Relaxed structures from a DFT study of the gas-phase addition RuO4 + H2O → RuO3(OH)2

They can include metastable forms and fragments. Learned potentials proposed many of the starting structures.

A free molecule (2 H, 5 O and 1 Ru atoms, singlet), relaxed in ωB97X-D3(BJ):
8
pbc="F F F"
Ru -0.224 0.402 -0.413
O -0.764 -1.415 -0.282
H -0.301 -1.871 0.436
O 0.797 -0.374 1.038
H 1.374 0.323 1.389
O -1.76 0.965 -0.222
O 0.701 1.726 0.056
O 0.177 0.244 -2.003
